Relaxed structures from a DFT study of the Al vacancy at the threading edge (a-type) dislocation in AlN (P63mc)

They can include metastable forms and reference structures, such as a clean host or a free molecule. Learned potentials proposed many of the starting structures, and made any amorphous part.

The defect in the dipole's cell (Al339N340, charge -3), relaxed in r2SCAN:
679
Lattice="26.4386 0 -0.0002 1.6211 26.9622 -0.0001 0 0 9.9566" pbc="T T T"
Al 27.215 21.977 0.006
N 9.01 9.061 1.826
N 23.707 13.553 1.846
N 22.3 16.313 1.806
N 25.117 16.332 1.807
N 21.13 19.211 1.792
N 26.292 19.254 1.807
N 23.714 21.807 1.829
N 18.87 0.233 1.892
N 22.145 0.168 1.89
N 25.428 0.224 1.891
N 2.32 0.381 1.892
N 15.564 0.394 1.894
N 5.654 0.559 1.894
N 12.248 0.577 1.896
N 8.956 0.653 1.897
N 20.538 2.837 1.892
N 23.775 2.825 1.891
N 0.601 2.9 1.893
N 17.287 2.935 1.894
N 3.917 3.061 1.896
N 13.99 3.104 1.897
N 7.281 3.278 1.9
N 10.636 3.308 1.9
N 18.989 5.54 1.892
N 22.171 5.479 1.889
N 25.36 5.498 1.89
N 2.142 5.606 1.896
N 15.782 5.675 1.898
N 5.431 5.818 1.905
N 12.499 5.892 1.907
N 9 6.247 1.932
N 20.664 8.197 1.881
N 23.729 8.163 1.88
N 26.789 8.235 1.881
N 17.628 8.323 1.884
N 3.356 8.414 1.88
N 14.648 8.514 1.882
N 6.241 8.707 1.861
N 11.789 8.791 1.859
N 22.216 10.873 1.868
N 25.204 10.894 1.867
N 19.245 10.997 1.873
N 1.719 11.065 1.872
N 16.31 11.197 1.879
N 4.621 11.333 1.873
N 13.407 11.422 1.874
N 7.51 11.607 1.861
N 10.505 11.637 1.862
N 20.779 13.659 1.856
N 26.63 13.705 1.857
N 17.867 13.887 1.872
N 3.089 13.987 1.87
N 14.947 14.091 1.876
N 6.014 14.219 1.87
N 9.009 14.312 1.872
N 12.009 14.266 1.874
N 1.547 16.644 1.862
N 19.427 16.568 1.858
N 16.499 16.77 1.873
N 4.491 16.859 1.869
N 13.535 16.921 1.877
N 7.493 16.974 1.875
N 10.522 16.994 1.877
N 18.165 19.433 1.868
N 2.858 19.49 1.864
N 5.905 19.612 1.875
N 15.147 19.567 1.878
N 8.991 19.669 1.88
N 12.081 19.653 1.881
N 20.258 21.931 1.888
N 27.327 21.995 1.868
N 16.965 22.142 1.883
N 4.137 22.174 1.878
N 7.359 22.287 1.883
N 10.556 22.32 1.886
N 13.749 22.269 1.886
N 22.095 24.488 1.892
N 25.421 24.488 1.888
N 2.347 24.677 1.888
N 18.76 24.653 1.891
N 5.666 24.842 1.887
N 15.455 24.837 1.89
N 8.942 24.946 1.89
N 12.192 24.946 1.891
Al 23.715 15.331 2.431
Al 20.804 15.459 2.443
Al 26.626 15.505 2.446
Al 19.595 18.381 2.428
Al 1.41 18.463 2.431
Al 18.575 21.194 2.446
Al 2.512 21.256 2.442
Al 23.757 23.577 2.438
Al 27.135 23.72 2.445
Al 18.899 2.027 2.471
Al 22.154 1.963 2.47
Al 25.415 2.015 2.47
Al 2.282 2.167 2.473
Al 15.611 2.187 2.473
Al 5.624 2.356 2.474
Al 12.286 2.382 2.473
Al 8.962 2.466 2.473
Al 20.569 4.63 2.475
Al 23.768 4.617 2.474
Al 0.549 4.691 2.476
Al 17.36 4.729 2.476
Al 3.818 4.847 2.48
Al 14.102 4.896 2.479
Al 7.161 5.061 2.507
Al 10.736 5.107 2.494
Al 19.109 7.338 2.479
Al 22.189 7.275 2.477
Al 25.281 7.294 2.478
Al 1.916 7.399 2.482
Al 16.065 7.471 2.482
Al 4.924 7.589 2.486
Al 13.088 7.659 2.485
Al 7.772 7.904 2.491
Al 10.285 7.959 2.498
Al 20.701 9.995 2.475
Al 23.717 9.959 2.473
Al 26.728 10.034 2.475
Al 17.721 10.129 2.478
Al 3.251 10.218 2.477
Al 14.783 10.32 2.479
Al 6.153 10.495 2.475
Al 11.885 10.566 2.478
Al 9.014 10.763 2.476
Al 22.22 12.664 2.465
Al 25.205 12.685 2.465
Al 19.269 12.802 2.469
Al 1.71 12.869 2.469
Al 16.352 13.009 2.474
Al 4.612 13.135 2.472
Al 13.431 13.215 2.477
Al 7.528 13.365 2.479
Al 10.499 13.392 2.48
Al 17.916 15.701 2.466
Al 3.068 15.797 2.466
Al 14.982 15.892 2.474
Al 6.011 16.002 2.474
Al 12.014 16.045 2.478
Al 9.008 16.087 2.478
Al 22.366 18.054 2.468
Al 25.082 18.059 2.475
Al 16.629 18.571 2.467
Al 4.397 18.65 2.466
Al 13.598 18.71 2.472
Al 7.454 18.759 2.471
Al 10.531 18.778 2.473
Al 22.118 20.74 2.475
Al 25.191 20.679 2.506
Al 15.332 21.349 2.462
Al 5.762 21.392 2.46
Al 12.142 21.438 2.468
Al 8.96 21.454 2.467
Al 20.402 23.695 2.451
Al 4.03 23.949 2.456
Al 17.076 23.921 2.461
Al 7.318 24.073 2.465
Al 10.565 24.109 2.468
Al 13.805 24.057 2.466
Al 22.12 26.286 2.462
Al 25.413 26.286 2.46
Al 18.814 26.439 2.466
Al 2.298 26.45 2.466
Al 5.632 26.629 2.467
Al 15.499 26.628 2.468
Al 8.938 26.743 2.469
Al 12.21 26.744 2.469
N 23.715 19.32 2.728
N 7.74 7.821 4.347
N 10.313 7.858 4.348
N 9.019 10.731 4.335
N 22.21 12.623 4.348
N 25.222 12.643 4.348
N 23.721 15.26 4.304
N 20.74 15.362 4.32
N 26.694 15.41 4.326
N 22.187 17.861 4.305
N 25.256 17.89 4.319
N 19.527 18.349 4.324
N 1.478 18.426 4.328
N 22.154 1.993 4.381
N 25.42 2.046 4.381
N 18.894 2.055 4.382
N 2.289 2.2 4.384
N 15.606 2.217 4.384
N 5.634 2.389 4.389
N 12.28 2.409 4.389
N 8.963 2.492 4.39
N 20.568 4.645 4.379
N 23.768 4.632 4.378
N 0.549 4.709 4.38
N 17.361 4.743 4.382
N 3.82 4.87 4.386
N 14.106 4.914 4.387
N 7.193 5.102 4.394
N 10.729 5.133 4.394
N 19.111 7.33 4.371
N 22.188 7.271 4.37
N 25.279 7.29 4.37
N 1.907 7.388 4.37
N 16.078 7.455 4.371
N 4.9 7.562 4.365
N 13.121 7.629 4.366
N 23.718 9.938 4.361
N 20.692 9.972 4.363
N 26.738 10.008 4.362
N 17.708 10.1 4.366
N 3.268 10.186 4.365
N 14.776 10.293 4.369
N 6.164 10.462 4.359
N 11.882 10.532 4.359
N 1.75 12.817 4.356
N 19.236 12.752 4.355
N 16.329 12.977 4.365
N 4.64 13.103 4.362
N 13.415 13.188 4.366
N 7.544 13.341 4.356
N 10.495 13.369 4.357
N 17.884 15.666 4.357
N 3.104 15.763 4.356
N 14.961 15.867 4.366
N 6.033 15.982 4.361
N 12.005 16.029 4.366
N 9.014 16.074 4.364
N 4.428 18.638 4.361
N 16.598 18.552 4.364
N 13.585 18.702 4.37
N 7.465 18.756 4.368
N 10.531 18.775 4.37
N 21.887 20.927 4.422
N 25.57 20.96 4.411
N 18.544 21.204 4.378
N 2.529 21.263 4.374
N 5.769 21.408 4.373
N 12.139 21.449 4.376
N 15.321 21.36 4.376
N 8.963 21.467 4.375
N 23.755 23.598 4.379
N 20.389 23.766 4.373
N 27.133 23.796 4.368
N 4.042 23.987 4.372
N 17.063 23.955 4.377
N 7.326 24.1 4.377
N 10.566 24.131 4.378
N 13.799 24.081 4.378
N 22.119 26.324 4.381
N 25.412 26.329 4.378
N 2.306 26.49 4.38
N 18.804 26.48 4.381
N 5.643 26.666 4.381
N 15.489 26.661 4.383
N 8.944 26.772 4.383
N 12.208 26.771 4.383
Al 23.708 18.783 4.684
Al 5.419 5.826 4.943
Al 12.518 5.897 4.939
Al 9.005 6.303 4.865
Al 9.012 9.004 4.946
Al 1.539 16.63 4.939
Al 19.441 16.556 4.939
Al 20.296 21.945 4.941
Al 27.203 21.974 4.913
Al 22.102 24.484 4.946
Al 25.416 24.491 4.943
Al 2.322 24.673 4.947
Al 18.874 0.242 4.955
Al 22.146 0.178 4.954
Al 25.426 0.235 4.953
Al 2.313 0.397 4.956
Al 15.569 0.409 4.957
Al 5.651 0.578 4.957
Al 12.251 0.593 4.957
Al 8.956 0.668 4.957
Al 20.541 2.848 4.959
Al 23.776 2.837 4.959
Al 0.598 2.917 4.958
Al 17.292 2.947 4.959
Al 3.912 3.082 4.958
Al 13.995 3.121 4.957
Al 7.28 3.304 4.952
Al 10.638 3.326 4.952
Al 18.997 5.546 4.96
Al 22.173 5.487 4.961
Al 25.355 5.509 4.96
Al 2.13 5.617 4.957
Al 15.797 5.68 4.956
Al 20.667 8.196 4.963
Al 23.729 8.166 4.963
Al 26.785 8.234 4.964
Al 17.634 8.315 4.964
Al 3.35 8.403 4.966
Al 14.66 8.498 4.966
Al 6.243 8.678 4.958
Al 11.786 8.752 4.959
Al 22.214 10.868 4.962
Al 25.21 10.888 4.962
Al 1.731 11.049 4.963
Al 19.239 10.982 4.963
Al 16.308 11.182 4.964
Al 4.63 11.317 4.962
Al 13.401 11.402 4.966
Al 7.521 11.582 4.964
Al 10.498 11.612 4.965
Al 23.711 13.538 4.952
Al 20.759 13.629 4.956
Al 26.656 13.675 4.958
Al 17.864 13.874 4.957
Al 3.098 13.974 4.956
Al 14.942 14.075 4.964
Al 6.023 14.205 4.963
Al 9.009 14.301 4.966
Al 12.002 14.251 4.967
Al 22.262 16.192 4.955
Al 25.161 16.22 4.967
Al 4.488 16.849 4.961
Al 16.505 16.755 4.961
Al 13.535 16.91 4.967
Al 7.49 16.969 4.965
Al 10.52 16.988 4.967
Al 21.11 19.16 4.987
Al 26.321 19.204 4.99
Al 18.183 19.412 4.961
Al 2.838 19.476 4.959
Al 5.892 19.612 4.962
Al 15.158 19.56 4.965
Al 8.986 19.672 4.964
Al 12.084 19.652 4.965
Al 23.753 21.754 5.034
Al 16.989 22.149 4.956
Al 4.098 22.184 4.951
Al 7.345 22.298 4.958
Al 10.555 22.329 4.961
Al 13.759 22.277 4.96
Al 18.775 24.661 4.952
Al 15.465 24.849 4.957
Al 5.654 24.857 4.954
Al 8.939 24.961 4.958
Al 12.195 24.959 4.958
N 23.691 18.992 6.512
N 6.242 8.706 6.84
N 11.788 8.79 6.837
N 9.01 9.06 6.804
N 22.215 10.872 6.846
N 25.206 10.893 6.846
N 7.511 11.606 6.84
N 10.505 11.637 6.84
N 23.707 13.549 6.823
N 20.767 13.649 6.837
N 26.639 13.702 6.838
N 17.863 13.883 6.85
N 3.093 13.983 6.848
N 6.016 14.218 6.849
N 22.275 16.246 6.789
N 25.134 16.288 6.802
N 1.554 16.638 6.834
N 19.419 16.563 6.834
N 4.494 16.857 6.848
N 21.03 19.242 6.833
N 26.384 19.292 6.835
N 18.148 19.421 6.848
N 2.862 19.476 6.843
N 20.264 21.953 6.849
N 27.244 21.985 6.831
N 18.869 0.233 6.87
N 22.144 0.17 6.868
N 25.428 0.223 6.868
N 2.318 0.376 6.87
N 15.564 0.394 6.871
N 5.653 0.557 6.873
N 12.248 0.577 6.874
N 8.956 0.653 6.875
N 20.538 2.837 6.87
N 23.775 2.824 6.869
N 0.601 2.899 6.871
N 17.287 2.934 6.872
N 3.916 3.059 6.875
N 13.99 3.104 6.875
N 7.28 3.277 6.878
N 10.636 3.307 6.879
N 18.989 5.54 6.87
N 22.172 5.478 6.867
N 25.36 5.498 6.869
N 2.142 5.605 6.875
N 15.781 5.674 6.877
N 5.431 5.817 6.883
N 12.498 5.892 6.886
N 9 6.247 6.91
N 20.664 8.196 6.86
N 23.73 8.163 6.858
N 26.789 8.234 6.859
N 17.627 8.322 6.862
N 3.357 8.413 6.859
N 14.648 8.513 6.86
N 19.242 10.993 6.852
N 1.722 11.062 6.851
N 16.309 11.196 6.857
N 4.622 11.332 6.851
N 13.406 11.422 6.852
N 14.945 14.09 6.854
N 9.009 14.312 6.85
N 12.009 14.265 6.852
N 16.493 16.768 6.852
N 13.533 16.921 6.856
N 7.494 16.974 6.854
N 10.522 16.994 6.856
N 5.906 19.612 6.853
N 15.14 19.567 6.856
N 8.991 19.67 6.858
N 12.078 19.653 6.859
N 23.762 21.807 6.916
N 16.968 22.141 6.861
N 4.12 22.172 6.854
N 7.354 22.287 6.862
N 10.555 22.32 6.864
N 13.749 22.269 6.864
N 22.093 24.491 6.865
N 25.422 24.498 6.862
N 2.338 24.663 6.86
N 18.76 24.654 6.866
N 5.663 24.839 6.865
N 15.456 24.836 6.868
N 8.941 24.946 6.868
N 12.192 24.946 6.869
Al 18.898 2.028 7.449
Al 22.154 1.965 7.449
Al 25.416 2.015 7.449
Al 22.219 12.666 7.443
Al 25.207 12.687 7.444
Al 23.714 15.332 7.439
Al 17.91 15.697 7.445
Al 3.072 15.792 7.445
Al 22.381 18.06 7.371
Al 25.032 18.116 7.389
Al 4.403 18.648 7.449
Al 21.915 20.873 7.387
Al 25.616 20.953 7.405
Al 2.505 21.239 7.418
Al 18.569 21.182 7.425
Al 15.331 21.348 7.441
Al 5.756 21.391 7.439
Al 12.141 21.439 7.446
Al 8.958 21.455 7.446
Al 23.758 23.606 7.445
Al 20.396 23.717 7.439
Al 27.131 23.746 7.432
Al 4.028 23.947 7.438
Al 17.075 23.921 7.441
Al 7.317 24.072 7.444
Al 10.565 24.109 7.446
Al 13.805 24.057 7.445
Al 22.119 26.29 7.442
Al 25.412 26.293 7.442
Al 2.297 26.445 7.443
Al 18.812 26.441 7.445
Al 5.632 26.627 7.445
Al 15.498 26.628 7.446
Al 8.938 26.742 7.447
Al 12.21 26.744 7.447
Al 2.281 2.164 7.451
Al 15.611 2.187 7.451
Al 5.623 2.355 7.452
Al 12.286 2.382 7.451
Al 8.961 2.466 7.452
Al 20.569 4.631 7.453
Al 23.768 4.617 7.453
Al 0.55 4.69 7.455
Al 17.359 4.728 7.455
Al 3.818 4.846 7.459
Al 14.102 4.896 7.457
Al 7.16 5.06 7.485
Al 10.736 5.107 7.472
Al 19.108 7.338 7.458
Al 22.189 7.275 7.456
Al 25.281 7.294 7.456
Al 1.916 7.399 7.46
Al 16.064 7.47 7.461
Al 4.924 7.588 7.465
Al 13.088 7.659 7.464
Al 7.772 7.904 7.47
Al 10.285 7.958 7.476
Al 20.7 9.995 7.454
Al 23.717 9.96 7.452
Al 26.728 10.033 7.454
Al 17.719 10.127 7.457
Al 3.252 10.217 7.456
Al 14.782 10.319 7.457
Al 6.154 10.494 7.454
Al 11.885 10.565 7.456
Al 9.014 10.763 7.455
Al 19.263 12.796 7.452
Al 1.714 12.866 7.451
Al 16.348 13.007 7.453
Al 4.615 13.133 7.452
Al 13.429 13.215 7.456
Al 7.529 13.365 7.457
Al 10.499 13.392 7.459
Al 20.791 15.45 7.453
Al 26.631 15.507 7.457
Al 14.978 15.891 7.454
Al 6.013 16 7.454
Al 12.013 16.045 7.457
Al 9.009 16.087 7.456
Al 1.428 18.435 7.475
Al 19.566 18.361 7.474
Al 16.617 18.568 7.451
Al 13.594 18.709 7.452
Al 7.454 18.759 7.451
Al 10.53 18.778 7.452
N 22.321 17.927 9.164
N 25.134 17.978 9.181
N 19.111 7.33 9.35
N 22.188 7.271 9.349
N 25.279 7.29 9.348
N 1.907 7.389 9.348
N 16.079 7.456 9.35
N 4.899 7.564 9.344
N 13.121 7.629 9.345
N 7.74 7.822 9.326
N 10.313 7.859 9.326
N 23.718 9.938 9.339
N 20.693 9.973 9.341
N 26.737 10.01 9.341
N 17.71 10.102 9.346
N 3.265 10.19 9.344
N 14.777 10.294 9.347
N 6.162 10.463 9.338
N 11.882 10.533 9.337
N 9.019 10.732 9.313
N 22.213 12.624 9.325
N 25.219 12.644 9.326
N 1.74 12.828 9.338
N 19.244 12.759 9.337
N 16.333 12.979 9.345
N 4.635 13.106 9.341
N 13.416 13.189 9.344
N 7.542 13.342 9.334
N 10.495 13.37 9.335
N 23.721 15.26 9.302
N 20.764 15.384 9.327
N 26.668 15.438 9.33
N 17.896 15.671 9.336
N 3.092 15.769 9.336
N 14.966 15.869 9.346
N 6.028 15.984 9.341
N 12.006 16.029 9.344
N 9.013 16.074 9.342
N 1.45 18.438 9.349
N 19.564 18.359 9.347
N 4.419 18.642 9.342
N 16.611 18.556 9.347
N 13.589 18.703 9.349
N 7.463 18.756 9.347
N 10.531 18.775 9.349
N 21.887 20.982 9.324
N 25.619 21.035 9.335
N 18.548 21.212 9.347
N 2.533 21.271 9.332
N 5.77 21.409 9.349
N 27.141 23.803 9.346
N 22.154 1.994 9.359
N 25.421 2.047 9.359
N 18.894 2.056 9.36
N 2.289 2.2 9.361
N 15.605 2.217 9.363
N 5.634 2.39 9.367
N 12.28 2.41 9.368
N 8.963 2.492 9.368
N 20.568 4.645 9.357
N 23.769 4.632 9.356
N 0.55 4.709 9.359
N 17.361 4.743 9.36
N 3.82 4.87 9.364
N 14.106 4.915 9.366
N 7.193 5.103 9.372
N 10.729 5.133 9.373
N 12.139 21.449 9.354
N 15.323 21.361 9.354
N 8.963 21.467 9.353
N 23.756 23.633 9.358
N 20.386 23.77 9.357
N 4.043 23.989 9.351
N 17.063 23.957 9.355
N 7.327 24.1 9.355
N 10.566 24.131 9.356
N 13.798 24.081 9.357
N 22.116 26.328 9.359
N 25.415 26.332 9.359
N 2.308 26.491 9.356
N 18.802 26.48 9.36
N 5.644 26.666 9.359
N 15.489 26.662 9.361
N 8.944 26.772 9.361
N 12.208 26.771 9.362
Al 9.005 6.304 9.844
Al 18.873 0.242 9.934
Al 22.146 0.178 9.933
Al 25.428 0.236 9.932
Al 2.313 0.397 9.935
Al 15.569 0.409 9.936
Al 5.651 0.578 9.935
Al 12.251 0.593 9.935
Al 8.956 0.668 9.935
Al 20.541 2.848 9.937
Al 23.776 2.837 9.937
Al 0.598 2.918 9.937
Al 17.291 2.948 9.937
Al 3.912 3.083 9.936
Al 13.995 3.122 9.935
Al 7.28 3.304 9.93
Al 10.638 3.326 9.93
Al 18.997 5.547 9.938
Al 22.173 5.487 9.939
Al 25.356 5.51 9.938
Al 2.131 5.618 9.936
Al 15.797 5.681 9.934
Al 5.419 5.827 9.921
Al 12.518 5.897 9.917
Al 20.667 8.198 9.941
Al 23.729 8.167 9.941
Al 26.784 8.236 9.942
Al 17.635 8.317 9.943
Al 3.349 8.406 9.944
Al 14.66 8.498 9.944
Al 6.242 8.679 9.937
Al 11.786 8.753 9.937
Al 9.012 9.004 9.925
Al 22.215 10.871 9.938
Al 25.208 10.892 9.939
Al 19.242 10.988 9.941
Al 1.726 11.056 9.941
Al 16.309 11.184 9.942
Al 4.628 11.319 9.94
Al 13.401 11.403 9.944
Al 7.521 11.583 9.942
Al 10.497 11.612 9.944
Al 20.774 13.646 9.932
Al 23.711 13.551 9.927
Al 26.639 13.697 9.932
Al 17.87 13.88 9.935
Al 3.092 13.981 9.934
Al 14.944 14.076 9.943
Al 6.02 14.206 9.942
Al 9.009 14.301 9.944
Al 12.003 14.251 9.946
Al 22.306 16.314 9.873
Al 25.113 16.354 9.871
Al 1.52 16.647 9.923
Al 19.46 16.57 9.921
Al 16.514 16.759 9.939
Al 4.479 16.853 9.938
Al 13.538 16.91 9.946
Al 7.488 16.97 9.944
Al 10.521 16.988 9.945
Al 21.299 19.17 9.871
Al 26.158 19.224 9.884
Al 18.213 19.421 9.939
Al 2.818 19.488 9.936
Al 5.887 19.613 9.94
Al 15.166 19.561 9.943
Al 8.986 19.672 9.943
Al 12.086 19.652 9.944
Al 23.748 21.73 9.869
Al 20.311 21.936 9.948
Al 16.993 22.148 9.933
Al 4.097 22.184 9.93
Al 7.345 22.298 9.936
Al 10.556 22.329 9.939
Al 13.76 22.277 9.938
Al 22.103 24.486 9.93
Al 25.419 24.49 9.927
Al 2.323 24.675 9.935
Al 18.775 24.66 9.935
Al 15.465 24.849 9.935
Al 5.655 24.858 9.934
Al 8.939 24.961 9.936
Al 12.195 24.959 9.936
